Relaxed surfaces of BaIrO3 (C2/m)

Miller indices refer to the conventional cell with roughly a = 10.0 Å, b = 5.8 Å, c = 15.2 Å, beta = 103.3°. A slab's termination, or an adsorbate's site, needn't be the most stable one. Unless it was free, the lattice is the bulk crystal's, which may come from another functional.

A (11-3) slab (18 Ba, 18 Ir and 54 O atoms), relaxed in r2SCAN with the first 34 atoms held:
90
Lattice="5.8095 0 0 0.087 19.6636 0 0 0 26.9499" pbc="T T F"
O 3.965 2.956 11.595
Ir 3.139 14.504 11.584
Ir 5.605 1.782 11.683
O 4.778 13.331 11.671
Ir 0.207 11.757 11.836
O 1.276 0.459 11.963
O 4.562 10.362 11.991
O 1.867 12.986 11.993
O 4.33 0.241 12.111
O 1.476 10.205 12.087
Ba 2.864 7.896 12.94
Ba 3.035 17.746 13.021
O 5.785 7.839 13.096
O 0.128 17.642 13.282
O 2.548 4.636 13.428
Ba 5.642 4.862 13.378
Ir 0 0 13.475
Ir 0.043 9.832 13.475
O 3.348 15.027 13.522
Ba 0.254 14.801 13.572
O 5.768 2.021 13.668
Ba 2.862 1.917 13.929
O 0.111 11.824 13.854
Ba 3.032 11.768 14.01
O 1.566 19.423 14.839
O 4.42 9.459 14.863
O 4.03 6.678 14.957
O 1.335 9.301 14.959
O 4.62 19.205 14.987
Ir 5.69 7.907 15.114
O 1.118 6.333 15.279
Ir 0.292 17.881 15.267
Ir 2.758 5.159 15.366
O 1.932 16.707 15.355
O 1.79 9.929 7.778
O 4.343 9.895 7.828
Ir 3.03 8.471 8.221
O 1.604 7.006 8.436
Ir 0.168 10.5 8.397
O 4.297 16.663 8.428
O 4.333 6.883 8.506
O 1.433 16.584 8.556
Ba 5.733 4.562 9.273
Ba 5.85 14.535 9.347
O 2.854 4.382 9.406
O 3 14.364 9.602
Ir 2.929 16.461 9.619
O 5.509 1.46 9.754
Ir 2.902 6.387 9.788
O 0.229 11.811 9.763
Ba 2.731 1.37 9.946
Ba 3.043 11.387 10.124
O 2.857 18.287 10.134
O 2.961 8.398 10.192
Ba 5.803 18.263 10.224
Ba 5.824 8.133 10.412
O 4.333 16.061 11.067
O 1.416 6.016 11.176
O 1.716 15.859 11.227
O 1.078 3.301 11.289
O 4.256 5.846 11.269
Ir 2.739 4.524 11.427
Ir 3.157 15.14 15.523
O 4.18 3.805 15.723
O 1.64 13.818 15.681
O 4.818 16.362 15.661
O 4.48 13.647 15.774
O 1.563 3.603 15.883
Ba 0.073 11.53 16.538
Ba 0.094 1.401 16.725
O 3.04 1.376 16.816
Ba 2.853 8.276 16.826
O 2.935 11.266 16.758
Ba 3.165 18.293 17.004
O 5.667 7.852 17.187
Ir 2.995 13.277 17.162
O 0.387 18.203 17.196
Ir 2.967 3.202 17.331
O 2.896 5.3 17.348
O 3.043 15.282 17.544
Ba 0.047 5.128 17.603
Ba 0.164 15.102 17.677
O 4.464 3.08 18.394
O 1.564 12.781 18.444
O 1.6 3.001 18.522
O 4.293 12.658 18.514
Ir 5.729 9.164 18.553
Ir 2.867 11.193 18.729
O 1.554 9.769 19.122
O 4.106 9.735 19.172

A (110) slab (18 Ba, 18 Ir and 54 O atoms, net moment 0.1 μB), relaxed in r2SCAN with the first 44 atoms held:
90
Lattice="5.8095 0 0 2.8176 14.5947 0 0 0 31.7713" pbc="T T F"
Ir 2.758 1.938 12.376
O 4.504 12.567 12.837
O 5.785 5.407 12.922
Ba 2.864 5.563 12.863
O 7.26 12.821 12.906
O 1.118 2.771 13.207
O 4.03 3.239 13.258
Ba 3.101 10.178 13.542
O 6.195 10.364 13.68
Ba 5.824 0.325 13.945
O 2.922 0.591 13.853
O 7.286 7.716 14.054
O 4.562 7.892 14.111
Ir 5.69 3.924 14.291
Ir 5.853 6.422 14.678
Ir 6.016 8.92 15.066
O 1.335 4.952 15.246
O 4.42 5.128 15.303
Ba 5.882 12.519 15.412
O 2.975 12.253 15.504
O 5.511 2.48 15.677
Ba 2.796 2.666 15.815
O 1.867 9.605 16.099
O 4.778 10.073 16.149
O 5.921 7.436 16.435
O 4.446 0.023 16.451
O 1.392 0.277 16.52
Ba 3.032 7.281 16.494
Ir 3.139 10.906 16.981
Ir 2.934 13.428 17.16
Ir 5.721 1.354 17.339
Ba 5.827 4.979 17.826
O 7.467 11.983 17.8
O 2.939 4.824 17.885
O 4.413 12.237 17.869
O 4.081 2.187 18.171
O 1.183 2.656 18.221
Ba 6.064 9.595 18.505
O 3.348 9.78 18.643
O 0.075 0.007 18.816
Ba 5.795 14.336 18.908
O 4.439 7.133 19.017
O 1.715 7.309 19.074
Ir 2.843 3.34 19.254
O 2.628 5.936 8.067
Ba 5.631 6.087 8.126
O 0.883 3.723 8.629
Ba 5.92 10.677 8.798
O 3.155 11.12 8.905
O 4.392 8.4 8.974
O 7.431 8.603 9.048
Ir 2.427 4.434 9.454
Ir 2.914 7.145 9.641
Ir 3.093 9.562 10.045
O 4.061 5.567 10.221
O 1.482 5.942 10.31
O 5.875 12.836 10.49
Ba 2.943 13.077 10.606
O 2.702 3.033 10.705
Ba 5.557 3.082 10.93
O 4.767 10.201 11.085
O 7.652 10.589 11.261
O 3.1 8.046 11.433
O 1.466 0.623 11.524
O 4.267 0.847 11.584
Ba 5.922 7.936 11.612
Ir 5.996 11.51 12.012
Ir 5.787 14.016 12.173
Ir 3.009 5.807 19.66
Ir 3.167 8.335 20.081
O 4.322 4.359 20.188
O 1.542 4.539 20.242
Ba 3.072 11.879 20.339
O 2.622 1.828 20.533
O 6 11.993 20.474
Ba 5.773 2.115 20.707
O 4.822 9.052 21.065
O 7.556 9.247 21.182
Ba 5.998 6.668 21.299
O 3.089 6.818 21.39
O 4.195 14.05 21.48
Ir 6.1 10.409 21.679
O 4.404 0.023 21.757
Ir 5.872 13.122 22.129
Ir 2.733 0.978 22.371
O 4.712 11.583 22.553
O 7.308 11.807 22.608
O 1.404 2.007 23.032
Ba 2.959 13.689 23.725
O 5.72 14.225 23.839

A (221) slab (30 Ba, 30 Ir and 90 O atoms, net moment 0.2 μB), relaxed in r2SCAN with the first 75 atoms held:
150
Lattice="5.8095 0 0 2.6725 30.1838 0 0 0 30.4048" pbc="T T F"
Ir 2.774 9.286 12.232
O 4.207 10.665 12.634
O 1.483 10.829 12.55
O 3.116 13.338 12.569
O 7.364 28.433 12.58
Ba 5.832 13.178 12.736
Ba 5.618 25.622 12.7
O 2.697 25.785 12.732
O 4.452 27.979 12.707
Ir 2.497 19.637 12.841
O 2.888 0.506 12.859
Ba 5.795 0.783 12.906
O 4.181 15.889 12.928
Ir 2.611 6.885 13.025
O 1.425 15.65 13.038
Ir 2.702 17.179 13.432
O 3.978 18.709 13.826
Ir 2.792 27.474 13.839
O 7.032 18.47 13.935
Ba 2.746 3.392 13.958
O 5.652 3.669 14.005
Ir 2.907 14.722 14.023
O 2.707 8.574 14.131
Ba 5.381 21.181 14.128
O 0.951 6.38 14.156
Ba 5.595 8.737 14.164
O 7.006 23.694 14.229
O 3.849 5.926 14.283
O 2.287 21.021 14.295
O 3.92 23.53 14.313
Ir 2.629 25.073 14.632
O 7.147 26.617 14.95
O 4.546 14.037 14.98
O 4.062 26.453 15.034
O 2.971 29.126 14.968
Ba 2.8 11.226 15.099
O 5.688 11.389 15.132
O 1.635 13.583 15.107
Ba 5.686 28.965 15.135
Ir 5.488 5.241 15.24
O 1.363 1.493 15.328
O 2.743 16.294 15.258
Ba 5.649 16.571 15.306
O 4.417 1.254 15.438
Ir 2.466 22.673 15.424
Ir 5.693 2.783 15.831
O 1.16 4.313 16.225
Ir 5.784 13.078 16.238
O 4.214 4.074 16.335
Ir 0.089 0.326 16.423
Ba 2.6 19.18 16.357
O 5.507 19.457 16.404
Ba 2.563 6.785 16.527
O 2.561 24.361 16.531
O 4.188 9.298 16.629
O 6.615 22.168 16.556
Ba 5.45 24.524 16.564
O 5.279 6.625 16.695
O 1.103 9.134 16.713
O 3.704 21.714 16.683
Ir 5.621 10.677 17.031
O 4.329 12.221 17.35
O 1.244 12.057 17.434
O 5.963 14.729 17.368
O 4.401 29.825 17.38
Ba 2.869 14.569 17.535
Ba 2.655 27.014 17.499
O 5.543 27.177 17.532
O 7.299 29.371 17.507
Ir 5.343 21.029 17.64
O 5.735 1.897 17.658
Ba 2.832 2.175 17.705
O 7.028 17.281 17.728
Ir 5.458 8.277 17.824
O 4.272 17.041 17.837
O 5.849 24.48 8.028
Ba 2.844 24.333 8.111
O 7.583 26.754 8.21
Ir 6.043 26.187 9.138
O 2.68 2.377 9.23
Ba 5.648 2.131 9.346
O 4.098 22.187 9.329
O 6.87 22.008 9.439
O 0.996 4.699 9.514
Ba 2.573 19.917 9.536
O 5.335 19.497 9.718
Ir 5.569 23.542 9.781
O 4.41 25.184 10.088
O 6.992 24.849 10.243
O 5.764 27.765 10.166
Ir 2.423 3.972 10.436
O 2.908 10.077 10.369
Ba 2.918 27.744 10.39
O 4.361 0.116 10.527
Ba 5.758 9.853 10.491
O 4.65 12.305 10.479
Ir 5.399 21.224 10.58
O 4.196 30.087 10.637
Ir 2.857 1.391 11.002
O 4.086 2.963 11.371
Ir 3.127 11.755 11.449
O 1.424 2.687 11.563
O 2.626 18.069 11.575
Ir 5.71 29.151 11.597
Ba 5.556 17.827 11.706
O 3.723 20.776 11.715
O 5.391 22.949 11.696
Ba 5.475 5.433 11.828
O 4.097 7.753 11.938
O 1.307 7.94 11.862
O 6.649 20.41 11.946
Ba 2.563 23.093 11.851
O 2.33 5.207 12.003
Ir 5.54 18.581 18.251
O 6.861 20.076 18.608
Ba 5.554 4.826 18.716
O 4.032 19.85 18.693
Ir 5.647 28.863 18.653
Ba 2.628 10.111 18.801
O 2.627 4.727 18.864
O 3.795 7.724 18.921
O 5.539 9.97 18.904
Ir 5.907 16.054 18.854
Ba 2.329 22.42 18.879
O 1.064 7.534 19.06
O 5.287 22.376 19.124
O 3.978 25.271 19.064
O 6.665 24.941 19.157
Ir 5.46 26.549 19.468
O 3.192 0.377 19.659
Ir 2.522 6.491 19.779
O 1.523 15.332 19.788
O 6.97 27.852 19.826
O 4.167 28.079 19.768
Ba 0.038 0.131 19.878
Ba 2.724 17.89 19.92
O 5.678 17.64 20.048
Ir 5.017 23.972 20.118
O 4.432 2.878 20.201
O 1.406 2.364 20.566
Ir 2.753 3.899 20.688
O 3.906 5.493 20.848
O 1.314 5.273 20.939
O 3.458 23.409 21.039
O 5.245 25.663 21.249
Ba 2.393 25.817 21.209
Ir 3.076 1.525 21.332
O 4.406 0.625 22.159
Ba 5.668 3.597 22.355
O 2.902 3.094 22.56

A (201) slab (18 Ba, 18 Ir and 54 O atoms, net moment 6.8 μB), relaxed in r2SCAN with the first 37 atoms held:
90
Lattice="5.7512 0 0 2.8756 16.7989 0 0 0 29.3474" pbc="T T F"
O 1.379 1.141 12.256
O 4.372 1.141 12.256
O 2.876 9.464 12.349
Ba 5.751 9.496 12.39
Ir 2.876 5.357 12.509
O 1.545 6.841 12.736
O 4.206 6.841 12.736
Ba 2.876 12.625 12.699
O 5.751 12.969 12.75
Ba 5.751 15.598 12.764
O 2.876 15.376 13.036
Ir 5.751 0.531 13.614
O 5.751 2.485 14.191
Ba 2.876 2.263 14.463
O 2.876 4.892 14.477
Ba 5.751 5.236 14.528
O 4.421 11.02 14.491
O 7.082 11.02 14.491
Ir 5.751 12.504 14.719
Ba 2.876 8.365 14.837
O 5.751 8.397 14.878
O 4.255 16.72 14.971
O 7.248 16.72 14.971
Ir 2.876 15.245 15.053
O 4.306 13.84 15.169
O 7.196 13.84 15.169
Ir 5.751 10.206 15.791
O 1.445 6.573 16.413
O 4.306 6.573 16.413
Ir 2.876 5.168 16.53
O 1.497 3.693 16.611
O 4.255 3.693 16.611
Ba 2.876 12.048 16.746
O 5.751 12.015 16.705
Ir 5.751 7.908 16.864
O 4.421 9.392 17.092
O 7.082 9.392 17.092
O 4.325 15.334 8.035
O 7.177 15.334 8.035
O 2.876 10.501 8.467
Ba 2.876 13.111 8.572
Ba 5.751 10.14 8.655
O 5.751 12.905 8.7
Ir 5.751 14.964 9.123
O 5.751 16.674 9.959
O 1.508 8.488 10.128
O 4.244 8.488 10.128
Ba 2.876 16.597 10.068
O 5.751 2.595 10.174
Ir 2.876 9.961 10.341
Ba 2.876 2.507 10.378
O 2.876 5.824 10.526
Ba 5.751 5.854 10.612
O 4.427 14.22 10.56
O 7.075 14.22 10.56
Ir 5.751 12.722 10.714
O 4.328 11.274 10.792
O 7.174 11.274 10.792
Ir 2.876 7.671 11.398
Ir 5.751 2.616 12.149
O 1.423 4.027 12.074
O 4.328 4.027 12.074
Ba 5.751 1.297 17.087
Ba 5.751 15.077 17.057
O 2.876 15.492 17.127
O 2.876 1.205 17.315
Ir 2.876 3.1 17.957
O 2.876 5.075 18.559
Ba 2.876 7.854 18.632
Ba 5.751 4.565 18.823
O 5.751 7.278 18.83
O 4.227 13.549 18.926
O 7.275 13.549 18.926
Ir 2.876 15.05 19.146
O 1.538 2.339 19.205
O 4.214 2.339 19.205
Ba 5.751 11.035 19.151
Ir 2.876 0.792 19.26
O 2.876 10.726 19.32
O 4.409 16.244 19.61
O 7.093 16.244 19.61
Ir 2.876 12.592 20.157
Ir 5.751 8.181 20.504
O 2.876 14.375 21.028
Ba 5.751 14.226 21.101
Ir 2.876 10.098 21.192
O 1.616 8.597 21.253
O 4.136 8.597 21.253
O 4.212 11.674 21.28
O 7.291 11.674 21.28
